Relaxed point defects in AgGaTeS (Cc)

Each is one defect in a periodic cell, named by the atoms that it adds and removes. Nearby atoms may have rearranged, and its site needn't be the most stable one. Unless it was free, the lattice is the bulk crystal's, which may come from another functional.

Fe in place of one Ga atom (Ag12FeGa11S12Te12, charge -1, atomic moments summing to 3.7 μB), loosely relaxed in r2SCAN+rVV10:
48
Lattice="4.0274 8.545 -5.5661 -4.0274 8.545 5.5661 8.7504 -4.2725 5.5772" pbc="T T T"
Te 4.364 7.454 -4.15
Ga 6.56 7.615 -2.753
Fe 2.412 11.958 -2.753
S 2.174 5.163 -1.399
Te 6.628 5.381 -1.418
Te 2.409 9.701 -1.427
S 6.411 9.424 -1.335
S 2.134 13.699 -1.306
Ga 0.343 5.202 0.002
Ga 8.793 5.264 0.049
Ag 4.256 5.569 -0.007
Ga 4.516 9.448 0.014
Ag 0.037 9.815 -0.029
Ga 0.318 13.796 0.047
Te 4.607 3.155 1.404
S 0.164 3.417 1.39
S 8.635 3.389 1.421
Te 0.367 7.42 1.381
Te 8.927 7.403 1.443
Te 4.63 11.677 1.384
S 0.126 11.919 1.406
S 4.402 7.631 1.451
Ag 6.495 -1.293 2.828
Ag 2.201 2.955 2.793
Ag 10.713 3.025 2.846
Ga 6.805 3.325 2.815
Ag -2.005 7.196 2.82
Ag 6.521 7.253 2.781
Ga 2.544 7.581 2.811
Ag 2.228 11.497 2.763
Ga -1.708 11.861 2.791
Ga 6.8 11.87 2.82
Te 6.864 1.134 4.203
S 6.638 5.155 4.221
Te 2.59 5.382 4.201
S 2.376 9.424 4.211
Te -1.657 9.653 4.167
Te 6.87 9.67 4.201
S 6.632 13.696 4.225
Ag 8.733 -2.943 5.589
Ag 4.466 1.23 5.628
Ga 4.788 5.196 5.603
Ag 0.182 5.584 5.604
Ga 0.526 9.495 5.593
Ag 4.473 9.851 5.574
S 4.637 3.372 7.012
Te 4.845 7.417 6.959
S 0.373 7.677 7.011

Fe in place of one Ga atom (Ag12FeGa11S12Te12, charge +1, atomic moments summing to 3.7 μB), loosely relaxed in r2SCAN+rVV10:
48
Lattice="4.0274 8.545 -5.5661 -4.0274 8.545 5.5661 8.7504 -4.2725 5.5772" pbc="T T T"
Te 4.371 7.452 -4.145
Fe 2.406 11.933 -2.753
Ag 1.981 7.287 -2.721
Ga 6.591 7.602 -2.746
S 2.175 5.151 -1.389
Te 6.631 5.4 -1.358
Te 2.389 9.7 -1.393
S 6.43 9.432 -1.339
S 2.09 13.677 -1.343
Ag 0.012 1.322 0.025
Ga 0.32 5.232 -0.029
Ga 8.834 5.218 0.032
Ag 4.234 5.557 0.028
Ga 4.571 9.474 0.034
Ga 0.254 13.764 0.055
Te 4.6 3.138 1.395
S 0.144 3.424 1.403
Te 0.375 7.425 1.381
Te 8.957 7.407 1.441
S 4.407 7.647 1.429
Te 4.601 11.703 1.396
S 0.137 11.912 1.43
S 8.654 3.397 1.452
Ag 6.478 -1.31 2.798
Ag 2.196 2.949 2.789
Ga 6.788 3.33 2.813
Ag -1.993 7.202 2.81
Ag 6.524 7.269 2.772
Ga 2.561 7.595 2.818
Ag 2.222 11.532 2.818
Ga -1.725 11.848 2.788
Ga 6.813 11.882 2.8
Te 6.846 1.109 4.181
S 6.643 5.172 4.199
Te 2.598 5.377 4.172
S 2.39 9.435 4.211
Te -1.657 9.635 4.175
Te 6.844 9.675 4.183
S 6.662 13.707 4.224
Ag 0.179 5.564 5.546
Ag 4.466 1.268 5.623
Ga 4.794 5.214 5.586
Ag 8.736 5.539 5.59
Ga 0.546 9.474 5.591
Ag 4.474 9.861 5.594
S 4.65 3.388 7.002
Te 4.833 7.43 6.954
S 0.367 7.634 6.982

Fe in place of one Ga atom (Ag12FeGa11S12Te12, charge +3, atomic moments summing to 2.3 μB), loosely relaxed in r2SCAN+rVV10:
48
Lattice="4.0274 8.545 -5.5661 -4.0274 8.545 5.5661 8.7504 -4.2725 5.5772" pbc="T T T"
Te 4.36 7.442 -4.143
Fe 2.401 11.908 -2.764
Ga 6.586 7.612 -2.75
S 2.187 5.147 -1.376
Te 6.629 5.406 -1.351
Te 2.339 9.681 -1.403
S 2.118 13.64 -1.361
S 6.425 9.444 -1.337
Ga 0.319 5.233 -0.045
Ga 8.839 5.194 0.016
Ag 4.237 5.576 0.038
Ga 4.562 9.503 0.028
Ag 0.024 1.327 0.076
Ga 0.266 13.741 0.054
Te 4.585 3.158 1.383
S 0.144 3.436 1.43
Te 0.371 7.444 1.367
Te 8.974 7.415 1.415
S 4.404 7.67 1.424
Te 4.595 11.733 1.4
S 0.155 11.897 1.442
S 8.649 3.391 1.452
Ag 6.547 7.27 2.741
Ag 6.479 -1.335 2.794
Ag 2.206 2.965 2.801
Ag 10.715 2.986 2.839
Ga 6.773 3.331 2.806
Ag -1.979 7.19 2.824
Ga 2.563 7.616 2.818
Ag 2.234 11.542 2.845
Ga -1.719 11.85 2.792
Ga 6.828 11.891 2.794
Te 6.83 1.088 4.181
S 6.645 5.183 4.178
Te 2.58 5.378 4.18
S 2.397 9.443 4.222
Te -1.673 9.622 4.174
Te 6.848 9.657 4.18
S 6.684 13.701 4.235
Ag 4.452 1.274 5.621
Ga 4.802 5.218 5.574
Ag 8.706 5.545 5.598
Ag 0.167 5.576 5.563
Ga 0.537 9.476 5.586
Ag 4.489 9.838 5.603
S 4.664 3.386 7
Te 4.834 7.435 6.953
S 0.369 7.64 6.986

Fe in place of one Ga atom (Ag12FeGa11S12Te12, charge -3, atomic moments summing to 3.5 μB), loosely relaxed in r2SCAN+rVV10:
48
Lattice="4.0274 8.545 -5.5661 -4.0274 8.545 5.5661 8.7504 -4.2725 5.5772" pbc="T T T"
Te 4.348 7.505 -4.167
Fe 2.381 11.937 -2.776
Ga 6.513 7.53 -2.694
S 2.147 5.189 -1.455
Te 6.57 5.231 -1.441
Te 2.388 9.741 -1.448
S 6.371 9.386 -1.326
S 2.167 13.712 -1.33
Ag 4.208 5.507 -0.055
Ga 0.359 5.179 0.014
Ga 8.728 5.271 0.034
Ga 4.477 9.402 0.007
Ag 0.097 9.816 0.04
Ga 0.376 13.85 0.014
Te 4.679 11.684 1.29
S 0.159 3.41 1.376
S 8.608 3.398 1.428
Te 0.387 7.381 1.416
Te 8.945 7.405 1.444
S 4.509 7.553 1.376
S 0.099 11.979 1.379
Te 4.547 3.287 1.558
Ag 2.237 11.411 2.618
Ga 2.649 7.541 2.727
Ag 2.114 2.959 2.85
Ag 10.705 3.067 2.836
Ga 6.777 3.383 2.842
Ag 6.566 7.213 2.789
Ga -1.727 11.85 2.784
Ga 6.795 11.84 2.802
Ag 6.486 -1.313 2.889
Ag -2.011 7.252 2.887
S 2.5 9.376 4.051
Te 6.88 1.16 4.21
Te 6.893 9.649 4.192
Te -1.606 9.702 4.2
S 6.596 13.642 4.233
S 6.674 5.178 4.314
Te 2.549 5.413 4.258
Ag 8.717 -2.891 5.519
Ag 4.47 9.879 5.534
Ag 4.457 1.212 5.6
Ga 4.769 5.205 5.619
Ag 0.117 5.687 5.651
Ga 0.694 9.527 5.67
S 4.65 3.363 7.006
Te 4.802 7.44 6.955
S 0.332 7.664 7.162

Fe in place of one Ga atom (Ag12FeGa11S12Te12, charge -2, atomic moments summing to 2.8 μB), loosely relaxed in r2SCAN+rVV10:
48
Lattice="4.0274 8.545 -5.5661 -4.0274 8.545 5.5661 8.7504 -4.2725 5.5772" pbc="T T T"
Te 4.358 7.471 -4.179
Ga 6.534 7.631 -2.764
Fe 2.385 11.935 -2.76
S 2.185 5.184 -1.418
Te 6.621 5.382 -1.449
Te 2.393 9.707 -1.447
S 6.382 9.421 -1.329
S 2.177 13.682 -1.349
Ga 0.366 5.158 0.018
Ga 8.78 5.314 0.048
Ag 4.264 5.568 -0.009
Ga 4.462 9.416 0.014
Ag 0.055 9.806 -0.012
Ga 0.386 13.806 0.012
Te 4.605 3.164 1.412
S 0.137 3.416 1.43
S 8.633 3.404 1.401
Te 0.359 7.403 1.387
Te 4.642 11.669 1.363
S 0.136 11.932 1.4
Te 8.923 7.42 1.471
S 4.395 7.61 1.479
Ag 2.243 11.476 2.746
Ag 2.183 2.954 2.786
Ga 6.817 3.321 2.81
Ag -2.025 7.199 2.838
Ag 6.532 7.229 2.77
Ga 2.526 7.568 2.82
Ga -1.681 11.874 2.797
Ga 6.798 11.855 2.818
Ag 6.501 -1.28 2.851
Ag 10.714 3.054 2.85
Te 6.872 1.146 4.219
S 6.649 5.148 4.23
Te 2.586 5.375 4.221
S 2.383 9.419 4.222
Te -1.658 9.663 4.168
Te 6.894 9.654 4.2
S 6.625 13.688 4.219
Ag 8.713 -2.899 5.585
Ag 4.445 1.208 5.626
Ga 4.796 5.186 5.602
Ag 0.156 5.615 5.613
Ga 0.524 9.505 5.595
Ag 4.5 9.843 5.576
S 4.642 3.364 7.004
Te 4.857 7.405 6.972
S 0.375 7.696 7.027

Fe in place of one Ga atom (Ag12FeGa11S12Te12, atomic moments summing to 4.4 μB), loosely relaxed in r2SCAN+rVV10:
48
Lattice="4.0274 8.545 -5.5661 -4.0274 8.545 5.5661 8.7504 -4.2725 5.5772" pbc="T T T"
Te 4.374 7.444 -4.148
Ga 6.576 7.607 -2.751
Fe 2.397 11.926 -2.746
S 2.17 5.154 -1.378
Te 6.633 5.393 -1.389
Te 2.387 9.686 -1.408
S 6.419 9.424 -1.333
S 2.118 13.698 -1.345
Ag -0.004 1.323 0.017
Ga 0.327 5.22 0
Ga 8.815 5.226 0.028
Ag 4.25 5.563 0.011
Ga 4.547 9.469 0.026
Ag 0 9.82 0.001
Ga 0.292 13.787 0.043
Te 4.608 3.145 1.402
S 0.15 3.414 1.413
S 8.646 3.392 1.436
Te 0.371 7.424 1.387
S 4.399 7.645 1.434
Te 4.615 11.69 1.39
S 0.136 11.926 1.413
Te 8.942 7.393 1.45
Ag 6.484 -1.305 2.806
Ag 2.21 2.952 2.798
Ag 10.722 2.995 2.835
Ga 6.799 3.321 2.818
Ag -2.009 7.228 2.808
Ag 6.512 7.267 2.782
Ga 2.552 7.596 2.818
Ag 2.223 11.512 2.792
Ga -1.715 11.862 2.787
Ga 6.804 11.876 2.806
Te 6.861 1.116 4.195
S 6.641 5.163 4.204
Te 2.596 5.385 4.186
S 2.384 9.432 4.216
Te -1.655 9.662 4.174
Te 6.86 9.674 4.189
S 6.649 13.701 4.222
Ag 4.473 1.248 5.619
Ga 4.793 5.211 5.593
Ag 0.188 5.572 5.573
Ga 0.534 9.486 5.593
Ag 4.476 9.852 5.583
S 4.636 3.381 7
Te 4.841 7.424 6.959
S 0.367 7.656 6.994

Fe in place of one Ga atom (Ag12FeGa11S12Te12, charge +2, atomic moments summing to 3 μB), loosely relaxed in r2SCAN+rVV10:
48
Lattice="4.0274 8.545 -5.5661 -4.0274 8.545 5.5661 8.7504 -4.2725 5.5772" pbc="T T T"
Te 4.374 7.444 -4.148
Fe 2.394 11.919 -2.754
Ag 1.988 7.268 -2.723
Ga 6.595 7.593 -2.75
S 2.181 5.139 -1.381
Te 2.351 9.694 -1.382
S 2.097 13.665 -1.361
Te 6.641 5.406 -1.338
S 6.427 9.432 -1.345
Ga 0.32 5.219 -0.037
Ga 8.853 5.195 0.027
Ag 4.233 5.571 0.035
Ga 4.571 9.495 0.027
Ga 0.254 13.762 0.048
Ag 0.016 1.325 0.066
Te 4.598 3.146 1.378
S 0.142 3.428 1.439
Te 0.377 7.436 1.36
Te 8.969 7.413 1.42
S 4.399 7.661 1.427
Te 4.595 11.72 1.4
S 0.141 11.911 1.429
S 8.664 3.391 1.461
Ag 6.535 7.278 2.748
Ag 6.469 -1.322 2.798
Ag 2.216 2.956 2.797
Ga 6.782 3.326 2.801
Ag -1.978 7.206 2.816
Ga 2.56 7.609 2.823
Ag 2.216 11.549 2.836
Ga -1.726 11.842 2.785
Ga 6.826 11.888 2.797
Te 6.842 1.098 4.184
S 6.643 5.181 4.174
Te 2.581 5.377 4.183
S 2.397 9.446 4.21
Te -1.664 9.63 4.186
Te 6.832 9.671 4.182
S 6.683 13.706 4.229
Ag 4.455 1.275 5.61
Ga 4.802 5.218 5.575
Ag 8.702 5.538 5.599
Ag 0.163 5.559 5.552
Ga 0.551 9.474 5.588
Ag 4.472 9.851 5.611
S 4.66 3.382 6.994
Te 4.829 7.426 6.954
S 0.368 7.632 6.975
